Relaxed structures: YCuSe2

In YCuSe2, every Se atom was replaced by S or Te. Each began in the structure of YCuSe2, and the atoms and the lattice relaxed within its symmetry.

YCuSe2 (C2/m), relaxed in PBEsol:
{"group": "C2/m", "cell": {"a": 14.344, "b": 4.019, "c": 6.939, "beta": 117.68}, "sites": [["Cu", "4i", 0.0683, 0, 0.4094], ["Se", "4i", 0.1175, 0.5, 0.2851], ["Se", "4i", 0.1236, 0, 0.7978], ["Y", "4i", 0.2474, 0.5, 0.7411]]}

YCuSe2 (C2/m), relaxed in HSE12s:
{"group": "C2/m", "cell": {"a": 14.823, "b": 4.09, "c": 7.133, "beta": 118.61}, "sites": [["Cu", "4i", 0.0596, 0, 0.3925], ["Se", "4i", 0.124, 0.5, 0.2956], ["Se", "4i", 0.1299, 0, 0.7933], ["Y", "4i", 0.2489, 0, 0.2528]]}

YCuS2 (C2/m), relaxed in PBEsol:
{"group": "C2/m", "cell": {"a": 13.814, "b": 3.856, "c": 6.779, "beta": 119.07}, "sites": [["Cu", "4i", 0.0627, 0, 0.3972], ["S", "4i", 0.1192, 0.5, 0.2981], ["S", "4i", 0.1278, 0, 0.7886], ["Y", "4i", 0.2447, 0, 0.2479]]}

YCuS2 (C2/m), relaxed in r2SCAN:
{"group": "C2/m", "cell": {"a": 14.001, "b": 3.904, "c": 6.886, "beta": 119.27}, "sites": [["Cu", "4i", 0.0594, 0, 0.3918], ["S", "4i", 0.1205, 0.5, 0.3028], ["S", "4i", 0.1301, 0, 0.7874], ["Y", "4i", 0.2429, 0, 0.2453]]}

YCuS2 (C2/m), relaxed in HSE12s:
{"group": "C2/m", "cell": {"a": 14.121, "b": 3.925, "c": 6.918, "beta": 118.89}, "sites": [["Cu", "4i", 0.0547, 0, 0.7297], ["S", "4i", 0.1253, 0.5, 0.9463], ["S", "4i", 0.1333, 0, 0.4785], ["Y", "4i", 0.2432, 0, 0.2417]]}

YCuTe2 (C2/m), relaxed in PBEsol:
{"group": "C2/m", "cell": {"a": 15.34, "b": 4.263, "c": 7.262, "beta": 117.66}, "sites": [["Cu", "4i", 0.0811, 0, 0.7553], ["Te", "4i", 0.1146, 0, 0.4387], ["Te", "4i", 0.1153, 0.5, 0.9732], ["Y", "4i", 0.2397, 0.5, 0.7474]]}

YCuTe2 (C2/m), relaxed in r2SCAN:
{"group": "C2/m", "cell": {"a": 15.635, "b": 4.326, "c": 7.465, "beta": 117.84}, "sites": [["Cu", "4i", 0.0725, 0, 0.4107], ["Te", "4i", 0.1168, 0.5, 0.277], ["Te", "4i", 0.12, 0, 0.7952], ["Y", "4i", 0.2434, 0.5, 0.7356]]}

YCuTe2 (C2/m), relaxed in HSE12s:
{"group": "C2/m", "cell": {"a": 15.802, "b": 4.346, "c": 7.508, "beta": 117.94}, "sites": [["Cu", "4i", 0.0669, 0, 0.4039], ["Te", "4i", 0.1201, 0.5, 0.2803], ["Te", "4i", 0.1236, 0, 0.7972], ["Y", "4i", 0.2443, 0.5, 0.7373]]}

YCuS2 (C2/m), held on the lattice of YCuSe2, relaxed in HSE06:
{"group": "C2/m", "cell": {"a": 14.714, "b": 4.083, "c": 7.112, "beta": 118.31}, "sites": [["Cu", "4i", 0.0544, 0, 0.3882], ["S", "4i", 0.1316, 0.5, 0.3201], ["S", "4i", 0.1351, 0, 0.7881], ["Y", "4i", 0.2455, 0, 0.2482]]}

YCuS2 (C2/m), held on the lattice of YCuSe2, relaxed in PBEsol:
{"group": "C2/m", "cell": {"a": 14.344, "b": 4.019, "c": 6.939, "beta": 117.68}, "sites": [["Cu", "4i", 0.0622, 0, 0.401], ["S", "4i", 0.1265, 0.5, 0.316], ["S", "4i", 0.1297, 0, 0.7869], ["Y", "4i", 0.2462, 0, 0.2488]]}

YCuS2 (C2/m), held on the lattice of YCuSe2, relaxed in r2SCAN:
{"group": "C2/m", "cell": {"a": 14.556, "b": 4.07, "c": 7.087, "beta": 117.98}, "sites": [["Cu", "4i", 0.0577, 0, 0.3968], ["S", "4i", 0.128, 0.5, 0.3203], ["S", "4i", 0.1326, 0, 0.7869], ["Y", "4i", 0.2449, 0, 0.2476]]}

YCuS2 (C2/m), held on the lattice of YCuSe2, relaxed in HSE12s:
{"group": "C2/m", "cell": {"a": 14.825, "b": 4.09, "c": 7.134, "beta": 118.61}, "sites": [["Cu", "4i", 0.0504, 0, 0.3794], ["S", "4i", 0.1331, 0.5, 0.3202], ["S", "4i", 0.1368, 0, 0.7886], ["Y", "4i", 0.2449, 0, 0.2469]]}
